Relaxed structures from a DFT study of CNH adsorbed on Ru(0001)

They can include metastable forms and reference structures, such as a clean host or a free molecule. Learned potentials proposed many of the starting structures, and made any amorphous part.

A slab (CHNRu64), relaxed in rev-vdW-DF2 with the first 32 atoms held:
67
Lattice="10.8425 0 0 -5.4212 9.3898 0 0 0 22.5" pbc="T T F"
Ru 0 1.565 6
Ru 2.711 1.565 6
Ru 5.421 1.565 6
Ru 8.132 1.565 6
Ru -1.355 3.912 6
Ru 1.355 3.912 6
Ru 4.066 3.912 6
Ru 6.777 3.912 6
Ru -2.711 6.26 6
Ru 0 6.26 6
Ru 2.711 6.26 6
Ru 5.421 6.26 6
Ru -4.066 8.607 6
Ru -1.355 8.607 6
Ru 1.355 8.607 6
Ru 4.066 8.607 6
Ru 1.355 0.783 8.138
Ru 4.066 0.783 8.138
Ru 6.777 0.783 8.138
Ru 9.487 0.783 8.138
Ru 0 3.13 8.138
Ru 2.711 3.13 8.138
Ru 5.421 3.13 8.138
Ru 8.132 3.13 8.138
Ru -1.355 5.477 8.138
Ru 1.355 5.477 8.138
Ru 4.066 5.477 8.138
Ru 6.777 5.477 8.138
Ru -2.711 7.825 8.138
Ru 0 7.825 8.138
Ru 2.711 7.825 8.138
Ru 5.421 7.825 8.138
Ru 6.784 3.902 10.25
Ru 0.005 1.562 10.268
Ru 2.716 1.563 10.266
Ru 5.432 1.565 10.27
Ru 8.129 1.564 10.27
Ru -1.356 3.909 10.27
Ru 1.365 3.907 10.269
Ru 4.079 3.902 10.268
Ru -2.707 6.263 10.277
Ru 0.01 6.255 10.27
Ru 2.71 6.257 10.27
Ru 5.432 6.257 10.279
Ru -4.06 8.607 10.267
Ru -1.35 8.603 10.27
Ru 1.362 8.591 10.27
Ru 4.074 8.601 10.269
Ru 6.775 0.734 12.328
Ru 1.356 0.786 12.331
Ru 4.068 0.783 12.335
Ru 9.483 0.787 12.332
Ru -0.017 3.127 12.33
Ru 2.735 3.13 12.331
Ru -1.315 5.5 12.329
Ru 1.358 5.462 12.332
Ru 4.035 5.502 12.324
Ru -2.695 7.85 12.331
Ru -0.002 7.819 12.328
Ru 2.724 7.82 12.331
Ru 5.411 7.841 12.332
Ru 5.357 3.084 12.411
Ru 8.204 3.094 12.405
Ru 6.784 5.542 12.374
C 6.782 3.837 13.63
N 6.832 4.848 14.461
H 6.025 5.029 15.074

A slab (CHNRu64), relaxed in rev-vdW-DF2 with the first 32 atoms held:
67
Lattice="10.8425 0 0 -5.4212 9.3898 0 0 0 22.5" pbc="T T F"
Ru 0 1.565 6
Ru 2.711 1.565 6
Ru 5.421 1.565 6
Ru 8.132 1.565 6
Ru -1.355 3.912 6
Ru 1.355 3.912 6
Ru 4.066 3.912 6
Ru 6.777 3.912 6
Ru -2.711 6.26 6
Ru 0 6.26 6
Ru 2.711 6.26 6
Ru 5.421 6.26 6
Ru -4.066 8.607 6
Ru -1.355 8.607 6
Ru 1.355 8.607 6
Ru 4.066 8.607 6
Ru 1.355 0.783 8.138
Ru 4.066 0.783 8.138
Ru 6.777 0.783 8.138
Ru 9.487 0.783 8.138
Ru 0 3.13 8.138
Ru 2.711 3.13 8.138
Ru 5.421 3.13 8.138
Ru 8.132 3.13 8.138
Ru -1.355 5.477 8.138
Ru 1.355 5.477 8.138
Ru 4.066 5.477 8.138
Ru 6.777 5.477 8.138
Ru -2.711 7.825 8.138
Ru 0 7.825 8.138
Ru 2.711 7.825 8.138
Ru 5.421 7.825 8.138
Ru 4.08 8.599 10.241
Ru 0.007 1.564 10.279
Ru 2.721 1.565 10.272
Ru 5.43 1.56 10.281
Ru 8.148 1.563 10.271
Ru -1.35 3.909 10.265
Ru 1.357 3.911 10.275
Ru 4.072 3.903 10.271
Ru 6.785 3.906 10.27
Ru -2.704 6.256 10.265
Ru 0.006 6.257 10.265
Ru 2.715 6.254 10.279
Ru 5.427 6.257 10.264
Ru -4.06 8.604 10.264
Ru -1.346 8.604 10.27
Ru 1.366 8.595 10.271
Ru 1.397 0.808 12.329
Ru 4.063 0.772 12.329
Ru 6.748 0.799 12.331
Ru 0 3.133 12.332
Ru 2.708 3.131 12.331
Ru 5.429 3.138 12.329
Ru 8.128 3.153 12.332
Ru 4.065 5.429 12.329
Ru -1.355 5.477 12.327
Ru 1.353 5.476 12.332
Ru 6.775 5.48 12.327
Ru -2.713 7.825 12.328
Ru -0.022 7.817 12.331
Ru 9.476 0.859 12.388
Ru 2.639 7.796 12.388
Ru 5.507 7.775 12.398
C 4.223 8.517 13.619
N 3.174 9.123 14.132
H 2.984 9.234 15.133

A slab (CHNRu64), relaxed in rev-vdW-DF2 with the first 32 atoms held:
67
Lattice="10.8425 0 0 -5.4212 9.3898 0 0 0 22.5" pbc="T T F"
Ru 0 1.565 6
Ru 2.711 1.565 6
Ru 5.421 1.565 6
Ru 8.132 1.565 6
Ru -1.355 3.912 6
Ru 1.355 3.912 6
Ru 4.066 3.912 6
Ru 6.777 3.912 6
Ru -2.711 6.26 6
Ru 0 6.26 6
Ru 2.711 6.26 6
Ru 5.421 6.26 6
Ru -4.066 8.607 6
Ru -1.355 8.607 6
Ru 1.355 8.607 6
Ru 4.066 8.607 6
Ru 1.355 0.783 8.138
Ru 4.066 0.783 8.138
Ru 6.777 0.783 8.138
Ru 9.487 0.783 8.138
Ru 0 3.13 8.138
Ru 2.711 3.13 8.138
Ru 5.421 3.13 8.138
Ru 8.132 3.13 8.138
Ru -1.355 5.477 8.138
Ru 1.355 5.477 8.138
Ru 4.066 5.477 8.138
Ru 6.777 5.477 8.138
Ru -2.711 7.825 8.138
Ru 0 7.825 8.138
Ru 2.711 7.825 8.138
Ru 5.421 7.825 8.138
Ru -1.344 3.924 10.231
Ru 1.351 8.589 10.23
Ru 0.005 1.567 10.265
Ru 2.719 1.561 10.269
Ru 5.431 1.56 10.282
Ru 8.136 1.562 10.278
Ru 1.362 3.904 10.273
Ru 4.058 3.917 10.261
Ru 6.789 3.905 10.275
Ru -2.705 6.249 10.275
Ru 0.004 6.256 10.27
Ru 2.722 6.257 10.274
Ru 5.43 6.252 10.27
Ru -4.062 8.605 10.266
Ru -1.343 8.605 10.272
Ru 4.067 8.601 10.266
Ru 1.36 0.784 12.329
Ru 4.032 0.75 12.337
Ru 9.517 0.764 12.333
Ru -0.018 3.129 12.326
Ru 2.69 3.13 12.328
Ru -1.36 5.472 12.327
Ru 1.356 5.475 12.329
Ru 4.053 5.495 12.328
Ru 6.789 5.519 12.34
Ru -2.714 7.828 12.33
Ru 0.004 7.833 12.326
Ru 2.71 7.835 12.329
Ru 5.422 7.82 12.328
Ru 6.805 0.76 12.41
Ru 8.156 3.108 12.408
Ru 5.364 3.155 12.376
C 6.826 2.326 13.724
N 5.98 2.857 14.543
H 5.394 2.247 15.128
